Relaxed surfaces of GaAlBaSe4 (I222)

Miller indices refer to the conventional cell with roughly a = 8.0 Å, b = 8.0 Å, c = 6.2 Å. A slab's termination, or an adsorbate's site, needn't be the most stable one. Unless it was free, the lattice is the bulk crystal's, which may come from another functional.

A (100) slab (4 Al, 4 Ba, 4 Ga and 16 Se atoms), relaxed in r2SCAN:
28
Lattice="6.2228 0 0 0 8.0646 0 0 0 30.624" pbc="T T F"
Se 1.529 1.354 7.886
Se 4.694 6.711 7.886
Al 3.111 0 9.075
Ga 0 0 9.168
Ba 0 4.032 9.335
Se 4.62 1.315 10.442
Se 1.602 6.749 10.442
Se 1.535 2.737 12.009
Se 4.688 5.328 12.009
Ba 3.111 0 13.221
Al 0 4.032 13.327
Ga 3.111 4.032 13.317
Se 4.678 2.72 14.61
Se 1.545 5.345 14.61
Se 1.566 1.312 16.014
Se 4.656 6.752 16.014
Ga 0 0 17.307
Al 3.111 0 17.297
Ba 0 4.032 17.403
Se 4.647 1.295 18.615
Se 1.576 6.769 18.615
Se 1.509 2.717 20.182
Se 4.714 5.348 20.182
Ba 3.111 0 21.289
Al 0 4.032 21.549
Ga 3.111 4.032 21.456
Se 4.64 2.679 22.738
Se 1.583 5.386 22.738

A (010) slab (4 Al, 4 Ba, 4 Ga and 16 Se atoms), relaxed in r2SCAN:
28
Lattice="6.2228 0 0 0 8.1452 0 0 0 30.5029" pbc="T T F"
Se 4.612 1.359 7.886
Se 1.611 6.787 7.886
Ga 0 0 9.06
Al 3.111 0 9.164
Ba 3.111 4.073 9.342
Se 1.539 1.315 10.437
Se 4.684 6.83 10.437
Se 4.678 2.777 11.971
Se 1.545 5.368 11.971
Ba 0 0 13.178
Al 0 4.073 13.28
Ga 3.111 4.073 13.291
Se 1.537 2.76 14.572
Se 4.685 5.386 14.572
Se 4.649 1.313 15.931
Se 1.574 6.832 15.931
Ga 0 0 17.212
Al 3.111 0 17.223
Ba 3.111 4.073 17.325
Se 1.566 1.296 18.532
Se 4.656 6.85 18.532
Se 4.65 2.757 20.066
Se 1.573 5.388 20.066
Ba 0 0 21.16
Al 0 4.073 21.339
Ga 3.111 4.073 21.442
Se 1.501 2.714 22.617
Se 4.722 5.431 22.617
